Relaxed crystal structures

YTeBr (Pmmn), relaxed in r2SCAN+rVV10:
{"group": "Pmmn", "origin": 2, "cell": {"a": 4.213, "b": 6.079, "c": 8.118}, "sites": [["Y", "2a", 0.25, 0.25, 0.1492], ["Te", "2b", 0.25, 0.75, 0.1276], ["Br", "2b", 0.25, 0.75, 0.6211]]}

AgZnInTe3 (Cc), relaxed in r2SCAN+rVV10:
{"group": "Cc", "cell": {"a": 7.737, "b": 13.426, "c": 7.739, "beta": 109.56}, "sites": [["Ag", "4a", 0, 0.0861, 0], ["Zn", "4a", 0.0093, 0.2497, 0.4996], ["In", "4a", 0.0232, 0.4135, 0.0068], ["Te", "4a", 0.3842, 0.0885, 0.1185], ["Te", "4a", 0.3746, 0.2493, 0.6359], ["Te", "4a", 0.4006, 0.4103, 0.1241]]}

BiTeBr (Pmmn), relaxed in r2SCAN+rVV10:
{"group": "Pmmn", "origin": 2, "cell": {"a": 4.25, "b": 6.239, "c": 8.088}, "sites": [["Bi", "2a", 0.25, 0.25, 0.1323], ["Te", "2b", 0.25, 0.75, 0.1444], ["Br", "2b", 0.25, 0.75, 0.6161]]}
